Relaxed surfaces of Ni12Te20GaCl3 (P-3m1)

Miller indices refer to the conventional cell with roughly a = 7.7 Å, c = 32.9 Å. A slab's termination, or an adsorbate's site, needn't be the most stable one. Unless it was free, the lattice is the bulk crystal's, which may come from another functional.

A (0001) slab (6 Cl, 2 Ga, 24 Ni and 40 Te atoms), relaxed in r2SCAN+rVV10:
72
Lattice="7.7278 0 0 -3.8639 6.6924 0 0 0 44.2476" pbc="T T F"
Cl 0 2.35 7.099
Cl -1.829 5.518 7.099
Cl 1.829 5.518 7.099
Ga 0 4.462 7.515
Te 1.944 1.123 10.152
Te 5.783 1.123 10.152
Te 3.864 4.447 10.152
Te 0 4.462 10.25
Ni 0 0 11.422
Ni 3.864 0.048 11.481
Ni 1.973 3.322 11.481
Ni 5.754 3.322 11.481
Te 0 2.235 12.773
Te 3.864 2.231 12.763
Te -1.928 5.575 12.773
Te 1.928 5.575 12.773
Ni 0 0 14.111
Te 1.959 1.131 15.488
Te 5.769 1.131 15.488
Te 3.864 4.431 15.488
Te 0 4.462 15.493
Ni 0 0 16.785
Ni 3.864 0 16.803
Ni -1.932 3.346 16.803
Ni 1.932 3.346 16.803
Te 3.864 2.231 18.102
Te 0 2.255 18.119
Te -1.911 5.565 18.119
Te 1.911 5.565 18.119
Ni 0 0 19.455
Te 1.953 1.128 20.811
Te 5.775 1.128 20.811
Te 3.864 4.437 20.811
Te 0 4.462 20.815
Ni 0 0 22.124
Ni 3.864 0 22.124
Ni -1.932 3.346 22.124
Ni 1.932 3.346 22.124
Te 3.864 2.231 23.433
Te 0 2.255 23.436
Te -1.911 5.565 23.436
Te 1.911 5.565 23.436
Ni 0 0 24.793
Te 1.953 1.128 26.128
Te 5.775 1.128 26.128
Te 3.864 4.437 26.128
Te 0 4.462 26.146
Ni 3.864 0 27.445
Ni -1.932 3.346 27.445
Ni 1.932 3.346 27.445
Ni 0 0 27.462
Te 3.864 2.231 28.755
Te 0 2.262 28.759
Te -1.905 5.562 28.759
Te 1.905 5.562 28.759
Ni 0 0 30.137
Te 1.936 1.117 31.474
Te 5.792 1.117 31.474
Te 0 4.462 31.484
Te 3.864 4.457 31.474
Ni 0 0 32.826
Ni -1.89 3.37 32.767
Ni 1.89 3.37 32.767
Ni 0 6.644 32.767
Te 3.864 2.231 33.998
Te 0 2.245 34.095
Te -1.919 5.57 34.095
Te 1.919 5.57 34.095
Ga 3.864 2.231 36.733
Cl 2.035 1.175 37.149
Cl 5.693 1.175 37.149
Cl 3.864 4.343 37.149
